Relaxed surfaces of ReC12N12F32As3 (P1)

Miller indices refer to the conventional cell with roughly a = 8.3 Å, b = 8.3 Å, c = 13.7 Å, alpha = 70.6°, beta = 109.4°, gamma = 103.6°. A slab's termination, or an adsorbate's site, needn't be the most stable one. Unless it was free, the lattice is the bulk crystal's, which may come from another functional.

A (001) slab (3 As, 12 C, 32 F, 12 N and 1 Re atoms, net moment 2 μB), relaxed in r2SCAN with the first 22 atoms held:
60
Lattice="8.1527 0 0 -1.6927 8.0361 0 0 0 25.2949" pbc="T T F"
F 5.427 6.687 9.783
F 5.761 4.063 9.922
As 1.245 1.903 10.304
C 2.124 6.432 11.039
F 2.704 2.168 11.132
C 0.001 5.905 11.113
F 6.406 1.495 11.186
F 0.37 3.069 11.226
F 0.735 0.641 11.36
F 3.2 6.813 11.659
F -1.094 5.693 11.766
N 1.057 6.252 11.793
F 4.505 1.092 13.571
N 4.59 3.306 13.588
F 4.675 5.517 13.749
F 7.362 1.896 13.936
F 1.659 2.04 14.078
F -1.128 7.683 14.109
C 4.482 2.187 14.25
F 0.3 4.136 14.172
C 4.544 4.376 14.357
As 0.335 2.652 14.999
N 6.426 1.093 7.264
F 0.429 1.604 7.264
F 4.269 0.59 7.41
F 6.727 6.744 7.518
F 7.075 4.097 7.658
F 4.626 5.128 7.762
C 7.5 1.408 7.934
F 1.115 5.777 7.881
C 5.362 0.925 8.025
Re 6.232 5.393 8.701
F 1.558 3.12 9.122
C 1.112 5.936 9.163
F 1.923 0.701 9.261
N 5.272 1.062 9.334
N 7.582 1.55 9.273
N 2.234 6.27 9.734
N -0.074 5.748 9.776
C 6.404 1.366 9.904
C -1.261 7.651 15.39
F 1.544 7.712 15.408
N 4.353 2.069 15.586
F 3.984 7.824 15.564
N 4.38 4.43 15.664
N 0.355 0.803 16.023
F 7.171 3.073 16.037
N -1.317 6.478 15.957
F 1.458 3.204 16.187
C 4.297 3.255 16.224
As 4.361 0.211 16.602
C 6.691 6.534 17.267
C 0.235 0.689 17.36
F 2.685 6.76 17.421
F 3.04 0.833 17.524
F 4.156 3.221 17.504
F 5.488 0.953 17.672
F 6.608 5.393 17.881
F 0.188 1.787 18.033
N -1.527 7.608 18.029

A (001) slab (3 As, 12 C, 32 F, 12 N and 1 Re atoms, net moment 2 μB), relaxed in r2SCAN with the first 20 atoms held:
60
Lattice="8.1527 0 0 -1.6927 8.0361 0 0 0 25.3789" pbc="T T F"
As 7.1 4.608 10.294
C 2.897 2.892 10.945
C 2.945 5.081 11.049
F 7.137 3.118 11.109
F 5.779 5.218 11.22
F -1.275 7.618 11.19
F 0.071 5.36 11.364
F 2.776 1.75 11.553
N 2.837 3.962 11.71
F 2.912 6.178 11.724
N 6.427 1.052 13.596
F 0.421 1.604 13.586
F 4.282 0.507 13.751
F -1.418 6.75 13.854
F 7.073 4.094 13.987
F 4.628 5.14 14.085
F 1.116 5.767 14.208
C 7.497 1.395 14.26
C 5.368 0.875 14.361
Re 6.235 5.393 15.027
F -0.9 5.48 7.265
N -0.861 7.694 7.272
F 0.865 1.872 7.423
F 1.959 6.309 7.618
F 3.291 4.043 7.797
F 4.407 6.429 7.78
F 4.762 0.502 7.874
C -0.941 6.577 7.939
C 0.77 0.732 8.035
As 3.082 7.052 8.694
C 3.146 4.01 9.077
F 5.978 4.064 9.102
N 0.619 0.787 9.344
F 0.267 4.194 9.257
N -1.067 6.462 9.276
N 3.066 2.836 9.638
N 3.083 5.197 9.713
F 1.758 7.477 9.724
F 4.198 7.589 9.894
C -1.138 7.65 9.909
F 1.542 3.124 15.437
C 1.117 5.914 15.491
F 1.927 0.709 15.588
N 7.579 1.544 15.598
N 5.275 1.027 15.667
N -0.073 5.741 16.102
N 2.244 6.22 16.069
F 5.428 6.689 16.108
C 6.405 1.348 16.233
F 5.761 4.062 16.249
As 1.242 1.911 16.625
C 0.002 5.885 17.44
C 2.139 6.357 17.378
F 6.407 1.483 17.514
F 2.697 2.198 17.452
F 0.357 3.075 17.544
F 0.745 0.653 17.692
F 3.226 6.69 18.007
F -1.099 5.693 18.089
N 1.065 6.192 18.127

A (012) slab (6 As, 24 C, 64 F, 24 N and 2 Re atoms, net moment 4 μB), relaxed in r2SCAN with the first 45 atoms held:
120
Lattice="8.1527 0 0 1.0418 17.7278 0 0 0 27.7471" pbc="T T F"
C 1.253 3.595 11.632
N 2.099 11.468 11.696
F 4.086 3.569 11.849
F 1.342 8.288 11.856
F 4.242 11.957 12.003
N 4.624 15.191 11.984
F 6.531 3.566 12.052
C 5.586 8.324 12.157
N 6.928 15.602 12.303
F 8.211 6.214 12.406
F 5.716 9.558 12.545
F 2.498 6.196 12.605
C 5.753 15.015 12.611
C 5.331 6.209 12.667
F 1.219 3.883 12.887
F 5.38 0.808 12.989
N 5.418 7.431 13.112
F 8.237 13.477 13.122
As 8.747 15.115 13.28
F 9.058 16.811 13.316
F 5.185 5.273 13.539
F 5.755 14.201 13.608
F 2.935 1.472 13.803
F 2.054 14.711 14.05
F 7.576 1.824 14.337
F 8.067 10.82 14.341
Re 4.542 0.977 14.645
F 5.11 16.902 14.552
F 5.042 2.765 14.789
N 7.839 8.662 14.771
F 7.872 15.276 14.758
F 3.854 12.217 14.994
C 7.919 9.885 15.215
F 7.543 6.535 15.34
F 2.593 9.906 15.271
C 7.573 1.025 15.352
F 5.034 9.89 15.472
N 6.387 0.457 15.649
C 7.665 7.769 15.727
F 6.711 12.521 15.822
N 0.541 0.854 15.992
F 0.896 4.096 15.995
F 3.751 7.811 16.004
F 1.008 12.521 16.025
C 3.831 12.501 16.25
F 8.115 12.876 7.268
F 5.643 13.506 8.063
F 1.6 5.191 8.613
F 2.148 13.916 8.611
F 6.772 11.243 8.897
Re 7.256 13.034 8.899
N 1.371 3.031 9.04
F 7.744 14.835 9.041
F 5.547 6.581 9.266
C 1.452 4.253 9.484
F 4.283 4.275 9.547
F 1.088 0.904 9.605
C 2.145 13.121 9.628
F 6.726 4.256 9.743
N 0.963 12.536 9.916
C 1.205 2.136 9.995
F 8.407 6.895 10.093
F 5.447 2.178 10.269
F 2.702 6.89 10.297
N 3.267 12.957 10.271
F 3.628 16.196 10.273
C 5.524 6.865 10.521
N 5.776 16.682 10.547
F 6.463 13.234 10.595
As 5.407 3.801 10.765
N 1.39 4.631 10.777
N 5.627 8.122 10.855
F 7.926 17.067 10.926
C 1.038 11.711 10.978
C 4.717 16.015 10.958
N 1.148 2.34 11.296
F 8.097 11.099 11.298
C 3.164 12.137 11.299
C 6.847 16.445 11.253
N 5.393 5.831 11.375
As 1.377 6.653 11.378
F 1.274 15.013 11.692
F 3.731 1.116 16.324
N 3.042 4.603 16.254
As 3.715 9.441 16.494
N 7.852 10.265 16.506
F 5.192 5.006 16.619
N 3.937 13.756 16.588
C 1.99 3.929 16.676
C 7.503 17.343 16.699
C 0.433 0.036 17.021
C 4.121 4.37 16.954
N 7.615 7.974 17.028
F 6.408 16.73 17.007
N 3.701 11.463 17.103
As 7.837 12.295 17.107
F 6.705 2.91 17.352
C 7.717 9.232 17.36
N 8.561 17.097 17.419
F 2.39 9.2 17.575
F 7.798 13.922 17.591
N 1.91 3.116 17.711
F 2.552 17.587 17.727
F 4.836 9.196 17.779
C 3.894 13.955 17.891
N 4.218 3.534 18.004
F 6.52 11.848 18.135
C 3.05 2.946 18.323
F 0.808 11.829 18.33
F 4.023 15.186 18.283
C 3.645 11.838 18.397
F 7.69 9.518 18.615
F 5.539 1.397 18.803
N 3.732 13.058 18.844
As 6.088 3.026 18.97
F 6.411 4.708 18.962
F 3.06 2.144 19.333
F 3.496 10.898 19.266
F 7.558 2.586 19.692
F 5.225 3.188 20.437

A (011) slab (6 As, 24 C, 64 F, 24 N and 2 Re atoms, net moment 4 μB), relaxed in r2SCAN with the first 48 atoms held:
120
Lattice="8.1527 0 0 2.7345 13.3805 0 0 0 29.4579" pbc="T T F"
F 5.669 7.417 11.746
As 4.112 13.142 11.775
N 5.632 1.309 11.929
F 3.954 9.988 11.95
Re 7.276 6.61 12.295
F 2.158 7.507 12.379
F 2.793 12.301 12.514
F 5.232 12.199 12.686
C 8.066 12.184 12.747
F 1.342 1.03 12.905
N 9.122 5.71 12.98
C 2.155 6.351 12.954
F 7.919 10.965 13.135
C 5.586 0.934 13.192
F 7.776 8.164 13.191
N 3.276 5.922 13.459
F 8.1 3.814 13.585
C 1.042 4.5 13.571
N 8.152 13.099 13.672
F 6.468 6.013 13.872
C 3.166 4.744 14.044
F 5.716 1.883 14.071
N 2.099 3.972 14.122
F 4.242 4.283 14.608
F 3.631 8.85 14.85
N 5.776 9.176 15.314
F 10.277 11.335 15.302
C 4.717 8.396 15.399
F 9.423 7.181 15.636
N 7.839 0.12 15.699
F 7.923 9.367 15.833
C 6.846 8.662 15.856
N 4.624 7.214 15.976
F 8.067 2.255 16.234
C 10.399 12.284 16.181
F 8.237 5.178 16.27
N 6.928 7.448 16.44
F 6.486 12.204 16.449
C 5.753 6.786 16.467
C 7.919 1.035 16.623
F 2.593 1.03 16.684
F 5.034 0.93 16.858
F 5.755 5.623 17.019
As 8.747 6.59 17.115
F 3.854 3.237 17.422
N 10.339 11.913 17.443
As 3.714 0.083 17.588
F 2.054 5.895 17.637
F 5.376 6.146 7.165
C 6.45 5.706 7.747
N 7.499 6.507 7.702
F 3.856 8.685 7.713
F 3.018 4.577 8.139
N 4.119 10.854 8.108
N 6.363 4.514 8.303
C 8.558 6.005 8.28
F 1.475 6.724 8.274
C 3.96 9.638 8.593
F 4.332 12.991 8.642
F 1.853 2.543 8.747
F 8.197 9.579 8.849
C 7.481 4.115 8.85
N 8.643 4.795 8.863
C 4.191 11.772 9.032
F 7.02 11.773 9.096
F 9.463 11.685 9.264
F 7.481 2.958 9.415
As 2.346 3.952 9.59
F 5.545 0.599 9.833
N 3.896 9.267 9.855
As 8.149 10.832 9.998
F 3.798 3.293 10.168
F 2.586 5.482 10.358
N 4.127 11.563 10.361
F 0.251 0.515 10.711
F 8.114 7.173 10.727
C 3.992 10.263 10.693
F 2.701 0.426 10.893
F 6.833 10.142 10.872
F 1.427 3.465 10.97
C 5.523 0.318 11.088
F 9.278 10.069 11.054
F 6.806 5.025 11.429
N 8.126 12.397 11.417
F 9.058 8.106 17.876
N 7.855 0.824 17.954
F 6.705 3.149 18.307
F 6.401 9.826 18.308
C 10.449 12.904 18.284
F 1.003 3.075 18.49
F 7.874 6.1 18.52
F 5.128 12.794 18.47
C 3.838 2.957 18.679
F 7.574 12.703 18.65
N 3.704 1.657 19.008
F 5.107 7.696 19.004
As 7.836 2.39 19.363
F 3.97 10.087 19.362
N 3.955 3.949 19.519
F 10.418 12.627 19.54
Re 5.576 9.276 19.896
F 8.635 10.156 19.954
F 6.522 1.546 20.107
C 3.652 1.444 20.337
F 0.812 1.454 20.273
F 7.79 3.652 20.505
N 7.438 8.359 20.543
C 8.63 8.992 20.512
F 3.497 0.227 20.725
C 3.92 3.572 20.781
F 6.112 10.822 20.773
N 9.752 8.55 21.007
F 6.418 6.449 21.111
C 7.516 7.131 21.094
N 3.751 2.358 21.264
F 4.804 8.63 21.459
N 8.575 6.585 21.622
C 9.646 7.355 21.554
F 4.068 4.518 21.662
F 2.571 6.876 22.099

A (10-1) slab (6 As, 24 C, 64 F, 24 N and 2 Re atoms, net moment 4 μB), relaxed in r2SCAN with the first 48 atoms held:
120
Lattice="8.2125 0 0 2.7938 13.3803 0 0 0 29.2785" pbc="T T F"
As 5.344 2.466 11.743
F 9.793 9.987 11.703
N 1.426 4.107 11.926
F 8.015 12.687 11.923
As 3.046 9.307 12.227
F 6.037 10.285 12.313
F 4.027 1.616 12.476
F 6.468 1.53 12.655
C 1.1 1.619 12.779
F 5.302 3.736 12.871
N 4.867 8.464 12.909
C 6.04 9.127 12.875
F 3.55 10.729 13.06
F 0.939 0.399 13.171
C 1.382 3.75 13.195
N 7.171 8.706 13.367
F 3.878 6.546 13.524
C 4.954 7.253 13.493
N 1.198 2.542 13.693
F 2.372 8.721 13.708
C 7.083 7.522 13.941
N 6.027 6.739 14.028
F 1.533 4.707 14.06
F 8.174 7.068 14.484
F 7.672 11.533 14.795
F 3.352 0.629 15.223
N 9.825 11.851 15.231
C 8.764 11.075 15.33
N 3.661 2.793 15.613
F 5.268 9.864 15.562
F 3.764 12.038 15.727
C 2.685 11.337 15.766
N 8.674 9.893 15.909
C 3.489 1.579 16.098
F 3.881 4.93 16.143
F 4.076 7.863 16.201
F 7.814 1.369 16.335
C 9.806 9.469 16.396
N 2.769 10.128 16.357
C 3.744 3.711 16.535
F 6.527 3.704 16.462
F 0.951 3.643 16.709
F 9.808 8.31 16.959
As 4.584 9.28 17.04
N 3.443 1.209 17.363
F 7.855 5.973 17.373
Re 7.731 2.793 17.56
F 6.044 8.588 17.568
F 9.392 8.841 7.207
N 3.309 9.204 7.715
F 7.893 11.367 7.692
C 2.261 8.405 7.779
N 5.34 0.16 8.076
F 6.983 7.275 8.103
N 2.18 7.217 8.346
C 4.375 8.706 8.282
F 5.443 9.427 8.267
F 5.528 2.303 8.601
C 7.993 12.325 8.565
F 5.82 5.244 8.728
F 4.077 12.151 8.775
F 8.182 1.089 8.938
C 3.305 6.82 8.877
N 4.469 7.496 8.864
C 5.409 1.083 8.995
F 2.614 1.035 9.137
F 3.309 5.668 9.453
As 6.326 6.654 9.562
F 1.321 3.354 9.838
N 7.944 11.958 9.831
Re 1.198 0.183 10.014
F 7.785 5.989 10.118
N 5.363 0.878 10.327
F 6.584 8.182 10.328
F 4.212 3.214 10.68
C 8.039 12.957 10.664
F 3.914 9.801 10.82
F 6.664 3.128 10.854
F 10.775 12.752 10.891
F 5.432 6.165 10.958
C 1.304 3.103 11.105
F 5.23 12.708 11.11
N 1.163 1.805 11.445
F 2.746 7.785 11.474
F 4.891 10.8 17.796
N 3.691 3.502 17.867
C 3.559 2.201 18.201
F 2.524 5.826 18.227
F 10.404 12.429 18.321
F 6.287 1.996 18.427
F 4.976 5.759 18.398
F 3.713 8.79 18.447
C 7.83 5.726 18.64
F 0.745 1.939 18.669
N 7.7 4.428 18.982
F 9.259 10.406 18.951
F 8.053 12.593 19.183
As 3.662 5.073 19.279
F 3.544 1.924 19.457
N 7.934 6.733 19.461
As 9.519 11.932 19.72
F 4.332 12.916 19.824
F 2.354 4.219 20.022
F 4.799 4.142 20.184
C 7.646 4.242 20.316
F 3.616 6.334 20.42
N 3.173 11.085 20.403
C 4.337 11.762 20.395
F 10.032 13.341 20.554
F 7.501 3.02 20.709
C 7.888 6.378 20.73
N 5.461 11.365 20.929
F 2.204 9.145 20.979
C 3.27 9.871 20.973
N 7.731 5.167 21.23
F 8.882 11.303 21.185
N 4.336 9.368 21.536
C 5.381 10.173 21.486
F 8.007 7.34 21.596
F 6.46 9.738 22.064
